Relaxed structures: Fm-3m ThN(111) on P63/mmc Tc(0001)

7 cells of ThN(111) on 12 of Tc(0001), with [12-3] along [1-100]; the film is strained by −1.9% and −1.9% in the plane and +2.2% along its normal. The learned potential PET-MAD placed the film on the substrate, for up to three pairs of terminations. DFT then relaxed up to 6 Å on each side of the interface, with the rest of the substrate held and the rest of the film rigid, and the same atoms of each slab alone.

The interface (28 N, 72 Tc and 28 Th atoms), relaxed in r2SCAN+rVV10:
128
Lattice="0 9.4685 0 -8.1999 -4.7343 0 0 0 38.4" pbc="T T F"
Tc -8.195 -3.153 7.54
Tc -5.462 -3.153 7.54
Tc -6.828 -0.786 7.54
Tc -4.095 -0.786 7.54
Tc -1.362 -0.786 7.54
Tc -8.195 1.581 7.54
Tc -5.462 1.581 7.54
Tc -2.728 1.581 7.54
Tc -6.828 3.948 7.54
Tc -4.095 3.948 7.54
Tc -1.362 3.948 7.54
Tc -2.728 6.315 7.54
Tc -6.828 -3.939 9.637
Tc -8.194 -1.572 9.637
Tc -5.461 -1.572 9.637
Tc -2.728 -1.572 9.637
Tc -6.828 0.795 9.637
Tc -4.094 0.795 9.637
Tc -1.361 0.795 9.637
Tc -8.194 3.162 9.637
Tc -5.461 3.162 9.637
Tc -2.728 3.162 9.637
Tc -4.094 5.529 9.637
Tc -1.361 5.529 9.637
Tc -8.199 -3.158 11.845
Tc -6.832 -0.791 11.845
Tc -4.099 -0.791 11.845
Tc -8.199 1.576 11.845
Tc -5.466 1.576 11.845
Tc -2.732 1.576 11.845
Tc -6.832 3.943 11.845
Tc -4.099 3.943 11.845
Tc -1.366 3.943 11.845
Tc -5.466 6.31 11.845
Tc -2.732 6.31 11.845
Tc -1.366 8.678 11.845
Tc -1.337 0.791 13.95
Tc -1.351 5.513 13.948
Tc -8.165 -1.588 13.962
Tc -5.442 -1.59 13.979
Tc -6.794 0.771 13.968
Tc -4.074 0.767 13.964
Tc -8.179 3.144 13.957
Tc -5.44 3.131 13.951
Tc -2.713 3.148 13.966
Tc -6.809 5.522 13.962
Tc -4.081 5.516 13.961
Tc -2.719 7.869 13.962
Tc -1.389 -0.746 16.182
Tc -2.751 1.594 16.235
Tc -6.794 3.94 16.176
Tc -4.085 3.942 16.238
Tc -1.391 3.927 16.229
Tc -5.465 6.298 16.244
Tc -0.036 6.266 16.181
Tc -6.851 -0.791 16.261
Tc -4.109 -0.778 16.252
Tc -5.452 1.588 16.268
Tc -0.019 1.6 16.27
Tc -2.747 6.288 16.26
Tc -8.182 3.15 18.121
Tc -6.938 -3.929 18.31
Tc -5.47 -1.594 18.297
Tc -1.441 0.66 18.32
Tc -6.753 0.868 18.329
Tc -2.727 3.134 18.299
Tc -5.516 3.294 18.335
Tc -1.218 5.507 18.335
Tc -2.675 7.788 18.31
Tc -8.158 -1.617 18.382
Tc -4.16 0.745 18.375
Tc -4.085 5.587 18.369
Th -3.495 -0.995 20.916
Th -7.034 -0.277 20.922
Th -1.185 1.795 20.929
Th -4.604 2.394 20.933
Th -8.182 3.082 20.898
Th -2.386 5.063 20.93
Th -5.856 5.759 20.921
N -7.39 -2.297 22.377
N -1.512 -0.315 22.379
N -5.052 0.322 22.384
N -6.268 3.723 22.401
N -0.403 5.829 22.389
N -3.956 6.476 22.396
N -2.715 3.076 22.487
Th -7.803 -4.352 23.905
Th -5.462 -1.652 23.917
Th -3.104 1.039 23.903
Th -6.617 1.724 23.898
Th -0.768 3.773 23.906
Th -4.295 4.428 23.905
Th -1.945 7.14 23.906
N -3.514 -0.982 25.484
N -7.017 -0.296 25.496
N -1.16 1.74 25.482
N -4.665 2.403 25.485
N -8.192 3.074 25.465
N -2.34 5.106 25.477
N -5.853 5.789 25.491
Th -7.411 -2.33 26.965
Th -1.554 -0.301 26.965
Th -5.068 0.376 26.965
Th -2.725 3.081 26.965
Th -6.239 3.757 26.965
Th -0.382 5.786 26.965
Th -3.897 6.463 26.965
N -7.801 -4.355 28.261
N -5.458 -1.65 28.261
N -3.115 1.055 28.261
N -6.629 1.732 28.261
N -0.772 3.761 28.261
N -4.286 4.437 28.261
N -1.943 7.142 28.261
Th -3.506 -0.98 30.138
Th -7.02 -0.303 30.138
Th -1.163 1.726 30.138
Th -4.677 2.402 30.138
Th -8.192 3.078 30.138
Th -2.335 5.107 30.138
Th -5.849 5.784 30.138
N -7.413 -2.332 30.963
N -1.556 -0.303 30.963
N -5.071 0.373 30.963
N -2.728 3.078 30.963
N -6.242 3.755 30.963
N -0.385 5.784 30.963
N -3.899 6.46 30.963

The strained slab of Fm-3m ThN(111) alone (28 N and 28 Th atoms), relaxed in r2SCAN+rVV10:
56
Lattice="0 9.4685 0 -8.1999 -4.7343 0 0 0 23.04" pbc="T T F"
Th -3.492 -0.968 6.512
Th -7.007 -0.292 6.512
Th -1.149 1.737 6.512
Th -4.663 2.413 6.512
Th -8.178 3.089 6.512
Th -2.321 5.118 6.512
Th -5.835 5.795 6.512
N -7.4 -2.32 7.914
N -1.543 -0.291 7.914
N -5.057 0.386 7.914
N -2.715 3.091 7.914
N -6.229 3.767 7.914
N -0.371 5.796 7.914
N -3.886 6.472 7.914
Th -7.79 -4.358 9.438
Th -5.447 -1.652 9.438
Th -3.104 1.053 9.438
Th -6.619 1.729 9.438
Th -0.761 3.758 9.438
Th -4.276 4.435 9.439
Th -1.933 7.14 9.439
N -3.497 -0.972 10.993
N -7.011 -0.296 10.993
N -1.154 1.733 10.993
N -4.668 2.409 10.993
N -8.183 3.086 10.993
N -2.325 5.115 10.993
N -5.84 5.791 10.993
Th -7.401 -2.324 12.487
Th -1.544 -0.295 12.487
Th -5.058 0.381 12.487
Th -2.715 3.086 12.487
Th -6.229 3.763 12.487
Th -0.372 5.792 12.487
Th -3.886 6.468 12.487
N -7.79 -4.35 13.783
N -5.447 -1.645 13.783
N -3.105 1.061 13.783
N -6.619 1.737 13.783
N -0.762 3.766 13.783
N -4.276 4.442 13.783
N -1.933 7.147 13.783
Th -3.496 -0.974 15.66
Th -7.01 -0.298 15.66
Th -1.153 1.731 15.66
Th -4.667 2.407 15.66
Th -8.181 3.084 15.66
Th -2.324 5.112 15.66
Th -5.839 5.789 15.66
N -7.403 -2.327 16.485
N -1.546 -0.298 16.485
N -5.06 0.379 16.485
N -2.718 3.084 16.485
N -6.232 3.76 16.485
N -0.375 5.789 16.485
N -3.889 6.465 16.485

The interface (28 N, 72 Tc and 28 Th atoms), relaxed in r2SCAN+rVV10:
128
Lattice="0 9.4685 0 -8.1999 -4.7343 0 0 0 35.84" pbc="T T F"
Tc -8.195 -3.153 6.617
Tc -5.462 -3.153 6.617
Tc -6.828 -0.786 6.617
Tc -4.095 -0.786 6.617
Tc -1.362 -0.786 6.617
Tc -8.195 1.581 6.617
Tc -5.462 1.581 6.617
Tc -2.728 1.581 6.617
Tc -6.828 3.948 6.617
Tc -4.095 3.948 6.617
Tc -1.362 3.948 6.617
Tc -2.728 6.315 6.617
Tc -6.828 -3.939 8.714
Tc -8.194 -1.572 8.714
Tc -5.461 -1.572 8.714
Tc -2.728 -1.572 8.714
Tc -6.828 0.795 8.714
Tc -4.094 0.795 8.714
Tc -1.361 0.795 8.714
Tc -8.194 3.162 8.714
Tc -5.461 3.162 8.714
Tc -2.728 3.162 8.714
Tc -4.094 5.529 8.714
Tc -1.361 5.529 8.714
Tc -8.199 -3.158 10.922
Tc -6.832 -0.791 10.922
Tc -4.099 -0.791 10.922
Tc -8.199 1.576 10.922
Tc -5.466 1.576 10.922
Tc -2.732 1.576 10.922
Tc -6.832 3.943 10.922
Tc -4.099 3.943 10.922
Tc -1.366 3.943 10.922
Tc -5.466 6.31 10.922
Tc -2.732 6.31 10.922
Tc -1.366 8.678 10.922
Tc -8.195 -1.576 13.044
Tc -4.081 0.749 13.047
Tc -6.804 0.774 13.008
Tc -1.34 0.772 13.019
Tc -8.148 3.152 13.047
Tc -2.728 3.153 13.008
Tc -6.783 5.516 13.021
Tc -2.716 7.856 13.026
Tc -5.443 -1.611 13.065
Tc -5.428 3.146 13.064
Tc -4.067 5.504 13.114
Tc -1.347 5.524 13.051
Tc -8.15 -3.19 15.225
Tc -1.407 -0.805 15.22
Tc -2.718 1.627 15.235
Tc -6.8 -0.779 15.286
Tc -4.081 -0.802 15.31
Tc -8.193 1.54 15.285
Tc -5.49 1.591 15.286
Tc -1.383 3.938 15.318
Tc -6.823 3.963 15.316
Tc -4.103 3.963 15.438
Tc -5.434 6.303 15.444
Tc -2.748 6.289 15.437
Tc -1.355 0.775 17.204
Tc -8.18 -1.637 17.262
Tc -4.048 0.821 17.268
Tc -0.037 7.896 17.264
Tc -6.825 0.78 17.419
Tc -5.46 -1.514 17.46
Tc -5.512 3.11 17.458
Tc -1.293 5.482 17.462
Tc -6.92 -3.858 17.574
Tc -2.748 3.019 17.573
Tc -2.596 7.914 17.565
Tc -4.09 5.515 17.705
N -3.928 -0.419 18.781
N -1.107 3.619 18.783
N -7.221 3.879 18.779
N -5.581 -2.929 18.887
N -4.226 3.709 18.886
N -2.455 6.297 18.888
N -6.821 0.781 19.509
Th -7.226 -1.287 20.244
Th -1.352 0.782 20.209
Th -4.822 1.471 20.239
Th -0.213 6.902 20.241
Th -3.782 -1.96 20.474
Th -2.518 4.252 20.482
Th -5.97 4.784 20.479
N -1.747 8.33 21.749
N -7.692 -3.326 21.75
N -5.293 -0.538 21.822
N -2.828 2.081 21.753
N -6.432 2.763 21.826
N -0.529 4.87 21.82
N -4.088 5.522 21.984
Th -5.675 -2.597 23.426
Th -3.295 0.112 23.37
Th -6.822 0.782 23.356
Th -0.959 2.803 23.371
Th -4.462 3.478 23.425
Th -8.003 4.174 23.37
Th -2.126 6.216 23.427
N -3.697 -1.918 24.889
N -7.211 -1.241 24.889
N -1.354 0.788 24.889
N -4.868 1.464 24.889
N -2.525 4.169 24.889
N -6.04 4.846 24.889
N -0.182 6.875 24.889
Th -7.6 -3.271 26.397
Th -5.257 -0.566 26.397
Th -2.914 2.139 26.397
Th -6.428 2.816 26.397
Th -0.571 4.845 26.397
Th -4.085 5.521 26.397
Th -1.743 8.226 26.397
N -5.647 -2.594 27.904
N -3.304 0.111 27.904
N -6.818 0.788 27.904
N -0.961 2.817 27.904
N -4.475 3.493 27.904
N -7.99 4.17 27.904
N -2.133 6.198 27.904
Th -3.69 -1.918 29.307
Th -7.205 -1.241 29.307
Th -1.348 0.788 29.307
Th -4.862 1.464 29.307
Th -2.519 4.169 29.307
Th -6.033 4.846 29.307
Th -0.176 6.875 29.307

The strained slab of Fm-3m ThN(111) alone (28 N and 28 Th atoms), relaxed in r2SCAN+rVV10:
56
Lattice="0 9.4685 0 -8.1999 -4.7343 0 0 0 23.04" pbc="T T F"
N -5.679 -2.595 6.521
N -3.337 0.11 6.521
N -6.851 0.787 6.521
N -0.994 2.816 6.521
N -4.508 3.492 6.521
N -8.022 4.168 6.521
N -2.165 6.197 6.521
Th -3.727 -1.918 7.293
Th -7.241 -1.242 7.293
Th -1.384 0.787 7.293
Th -4.898 1.463 7.294
Th -2.555 4.169 7.293
Th -6.069 4.845 7.293
Th -0.212 6.874 7.293
N -7.631 -3.267 9.224
N -5.288 -0.562 9.225
N -2.946 2.144 9.224
N -6.46 2.82 9.224
N -0.603 4.849 9.225
N -4.117 5.525 9.225
N -1.774 8.23 9.225
Th -5.677 -2.597 10.55
Th -3.334 0.108 10.55
Th -6.848 0.784 10.55
Th -0.991 2.813 10.55
Th -4.505 3.489 10.55
Th -8.019 4.166 10.55
Th -2.162 6.195 10.55
N -3.724 -1.919 12.067
N -7.239 -1.243 12.067
N -1.381 0.786 12.067
N -4.896 1.462 12.067
N -2.553 4.168 12.067
N -6.067 4.844 12.067
N -0.21 6.873 12.067
Th -7.627 -3.273 13.574
Th -5.284 -0.567 13.574
Th -2.942 2.138 13.574
Th -6.456 2.814 13.574
Th -0.599 4.843 13.574
Th -4.113 5.519 13.574
Th -1.77 8.225 13.574
N -5.674 -2.595 15.082
N -3.332 0.11 15.082
N -6.846 0.786 15.082
N -0.989 2.815 15.082
N -4.503 3.492 15.082
N -8.017 4.168 15.082
N -2.16 6.197 15.082
Th -3.718 -1.919 16.485
Th -7.232 -1.243 16.485
Th -1.375 0.786 16.485
Th -4.889 1.463 16.485
Th -2.546 4.168 16.485
Th -6.061 4.844 16.485
Th -0.204 6.873 16.485
